Relaxed structures: BeTl2SiTe4

Films of BeTl2SiTe4 with (100) faces were cut to different thicknesses. Each has the bulk's composition, and bare surfaces. Indices refer to the conventional cell of the ordered crystal (I-42m). The in-plane lattice was held at the bulk's, and all atoms relaxed.

BeTl2SiTe4 (I-42m), relaxed in PBEsol:
{"group": "I-42m", "cell": {"a": 8.331, "c": 6.485}, "sites": [["Be", "2a", 0, 0, 0], ["Si", "2b", 0, 0, 0.5], ["Te", "8i", 0.1626, 0.1626, 0.7559], ["Tl", "4c", 0, 0.5, 0]]}

BeTl2SiTe4 (I-42m), relaxed in r2SCAN:
{"group": "I-42m", "cell": {"a": 8.563, "c": 6.597}, "sites": [["Be", "2a", 0, 0, 0], ["Si", "2b", 0, 0, 0.5], ["Te", "8i", 0.1572, 0.1572, 0.7531], ["Tl", "4c", 0, 0.5, 0]]}

The (100) surface of BeTl2SiTe4 (I-42m), 4.2 Å film, relaxed in HSE06:
8
Lattice="6.5885 0 0 0 8.5476 0 0 0 15.7093" pbc="T T F"
Te 4.93 2.915 6.533
Te 1.658 5.633 6.533
Tl 0 0 7.855
Tl 3.294 0 7.855
Si 0 4.274 7.855
Be 3.294 4.274 7.855
Te 1.658 2.915 9.176
Te 4.93 5.633 9.176

The (100) surface of BeTl2SiTe4 (I-42m), 4.2 Å film, relaxed in PBEsol:
8
Lattice="6.4854 0 0 0 8.3311 0 0 0 15.7093" pbc="T T F"
Te 4.842 2.811 6.506
Te 1.643 5.52 6.506
Tl 0 0 7.855
Tl 3.243 0 7.855
Si 0 4.166 7.855
Be 3.243 4.166 7.855
Te 1.643 2.811 9.204
Te 4.842 5.52 9.204

The (100) surface of BeTl2SiTe4 (I-42m), 4.2 Å film, relaxed in r2SCAN:
8
Lattice="6.5975 0 0 0 8.5633 0 0 0 15.7093" pbc="T T F"
Te 4.94 2.91 6.529
Te 1.657 5.653 6.529
Tl 0 0 7.855
Tl 3.299 0 7.855
Si 0 4.282 7.855
Be 3.299 4.282 7.855
Te 1.657 2.91 9.181
Te 4.94 5.653 9.181

The (100) surface of BeTl2SiTe4 (I-42m), 8.3 Å film, relaxed in HSE06:
16
Lattice="6.5885 0 0 0 8.5476 0 0 0 19.8749" pbc="T T F"
Te 4.914 2.948 6.466
Te 1.675 5.599 6.466
Si 0 4.274 7.756
Be 3.294 4.274 7.769
Tl 0 0 7.942
Tl 3.294 0 8.046
Te 1.653 2.939 9.164
Te 4.936 5.608 9.164
Te 4.947 1.334 10.711
Te 1.641 7.213 10.711
Tl 0 4.274 11.829
Tl 3.294 4.274 11.932
Be 0 0 12.106
Si 3.294 0 12.119
Te 1.62 1.326 13.408
Te 4.969 7.222 13.408

The (100) surface of BeTl2SiTe4 (I-42m), 8.3 Å film, relaxed in PBEsol:
16
Lattice="6.4854 0 0 0 8.3311 0 0 0 19.8749" pbc="T T F"
Te 4.823 2.845 6.524
Te 1.663 5.486 6.524
Si 0 4.166 7.845
Tl 0 0 7.934
Be 3.243 4.166 7.863
Tl 3.243 0 8.006
Te 1.643 2.811 9.264
Te 4.843 5.52 9.264
Te 4.885 1.354 10.611
Te 1.6 6.977 10.611
Tl 0 4.166 11.869
Tl 3.243 4.166 11.941
Be 0 0 12.012
Si 3.243 0 12.03
Te 1.58 1.321 13.351
Te 4.906 7.011 13.351

The (100) surface of BeTl2SiTe4 (I-42m), 8.3 Å film, relaxed in r2SCAN:
16
Lattice="6.5975 0 0 0 8.5633 0 0 0 19.8749" pbc="T T F"
Te 4.925 2.945 6.447
Te 1.672 5.619 6.447
Si 0 4.282 7.742
Be 3.299 4.282 7.751
Tl 0 0 7.948
Tl 3.299 0 8.042
Te 1.655 2.939 9.159
Te 4.943 5.624 9.159
Te 4.953 1.342 10.716
Te 1.644 7.221 10.716
Tl 0 4.282 11.833
Tl 3.299 4.282 11.927
Be 0 0 12.124
Si 3.299 0 12.133
Te 1.626 1.337 13.428
Te 4.971 7.226 13.428

The (100) surface of BeTl2SiTe4 (I-42m), 12.5 Å film, relaxed in HSE06:
24
Lattice="6.5885 0 0 0 8.5476 0 0 0 24.0405" pbc="T T F"
Te 4.916 2.951 6.443
Te 1.673 5.597 6.443
Si 0 4.274 7.743
Tl 0 0 7.847
Be 3.294 4.274 7.751
Tl 3.294 0 7.962
Te 1.652 2.925 9.125
Te 4.937 5.623 9.125
Te 4.968 1.334 10.674
Te 1.621 7.214 10.674
Be 0 0 12.02
Si 3.294 0 12.02
Tl 0 4.274 12.02
Tl 3.294 4.274 12.02
Te 1.621 1.334 13.367
Te 4.968 7.214 13.367
Te 4.937 2.925 14.916
Te 1.652 5.623 14.916
Tl 3.294 0 16.079
Tl 0 0 16.193
Si 0 4.274 16.297
Be 3.294 4.274 16.29
Te 1.673 2.951 17.598
Te 4.916 5.597 17.598

The (100) surface of BeTl2SiTe4 (I-42m), 12.5 Å film, relaxed in PBEsol:
24
Lattice="6.4854 0 0 0 8.3311 0 0 0 24.0405" pbc="T T F"
Te 4.824 2.844 6.538
Te 1.661 5.487 6.538
Tl 0 0 7.923
Si 0 4.166 7.862
Be 3.243 4.166 7.873
Tl 3.243 0 8.008
Te 1.641 2.796 9.254
Te 4.844 5.535 9.254
Te 4.908 1.347 10.65
Te 1.577 6.984 10.65
Be 0 0 12.02
Si 3.243 0 12.02
Tl 0 4.166 12.02
Tl 3.243 4.166 12.02
Te 1.577 1.347 13.39
Te 4.908 6.984 13.39
Te 4.844 2.796 14.786
Te 1.641 5.535 14.786
Tl 3.243 0 16.033
Tl 0 0 16.118
Si 0 4.166 16.179
Be 3.243 4.166 16.167
Te 1.661 2.844 17.503
Te 4.824 5.487 17.503

The (100) surface of BeTl2SiTe4 (I-42m), 12.5 Å film, relaxed in r2SCAN:
24
Lattice="6.5975 0 0 0 8.5633 0 0 0 24.0405" pbc="T T F"
Te 4.927 2.948 6.419
Te 1.671 5.615 6.419
Si 0 4.282 7.727
Be 3.299 4.282 7.731
Tl 0 0 7.843
Tl 3.299 0 7.948
Te 1.654 2.925 9.117
Te 4.944 5.638 9.117
Te 4.973 1.343 10.666
Te 1.624 7.221 10.666
Be 0 0 12.02
Si 3.299 0 12.02
Tl 0 4.282 12.02
Tl 3.299 4.282 12.02
Te 1.624 1.343 13.374
Te 4.973 7.221 13.374
Te 4.944 2.925 14.923
Te 1.654 5.638 14.923
Tl 3.299 0 16.092
Tl 0 0 16.197
Si 0 4.282 16.314
Be 3.299 4.282 16.31
Te 1.671 2.948 17.621
Te 4.927 5.615 17.621
